Relaxed point defects in LaSrAuSi3 (Fmmm)

Each is one defect in a periodic cell, named by the atoms that it adds and removes. Nearby atoms may have rearranged, and its site needn't be the most stable one. Unless it was free, the lattice is the bulk crystal's, which may come from another functional.

One Au vacancy (Au9La10Si30Sr10), relaxed in r2SCAN:
59
Lattice="-8.369 -4.5811 -7.2067 -8.369 -4.5811 7.2067 20.9225 22.9054 0" pbc="T T T"
Si -8.369 -4.581 -4.759
Si -4.199 -0.012 -4.817
Si -0.011 4.595 -4.823
Si 4.196 9.148 -4.823
Si 8.383 13.756 -4.817
La -6.306 -2.355 -3.565
La -2.096 2.285 -3.608
La 2.092 6.872 -3.601
La 6.281 11.458 -3.608
La 10.491 16.098 -3.565
Au -4.197 -0.018 -2.382
Au -0.02 4.59 -2.386
Au 4.205 9.153 -2.386
Au 8.381 13.762 -2.382
Si -10.494 -4.582 -1.235
Si -6.318 0.021 -1.192
Si -2.067 0 -1.199
Si -2.136 4.56 -1.191
Si 2.098 4.581 -1.195
Si 2.086 9.162 -1.195
Si 6.32 9.184 -1.191
Si 6.252 13.744 -1.199
Si 10.502 13.722 -1.192
Si 14.679 18.325 -1.235
Sr -12.553 -6.851 0.001
Sr -8.371 -2.329 -0.025
Sr -4.183 2.303 0.004
Sr -0.007 2.261 0.01
Sr 4.194 6.842 0
Sr -0.009 6.902 0
Sr 8.368 11.441 0.004
Sr 4.191 11.482 0.01
Sr 12.555 16.072 -0.025
Sr 16.737 20.594 0.001
Si -10.517 -4.579 1.184
Si -6.325 -0.02 1.199
Si -2.046 0.002 1.203
Si -2.127 4.597 1.199
Si 2.117 4.575 1.203
Si 6.311 9.146 1.199
Si 2.067 9.169 1.203
Si 6.23 13.741 1.203
Si 10.51 13.763 1.199
Si 14.702 18.322 1.184
Au -8.369 -4.581 2.378
Au -4.195 0.003 2.384
Au -0.003 4.578 2.39
Au 4.188 9.166 2.39
Au 8.379 13.74 2.384
La -6.281 -2.289 3.601
La -2.066 2.227 3.639
La 2.092 6.872 3.615
La 6.25 11.517 3.639
La 10.466 16.032 3.601
Si -8.369 -4.581 4.823
Si -4.214 -0.004 4.843
Si 0.001 4.538 4.829
Si 4.183 9.205 4.829
Si 8.398 13.747 4.843
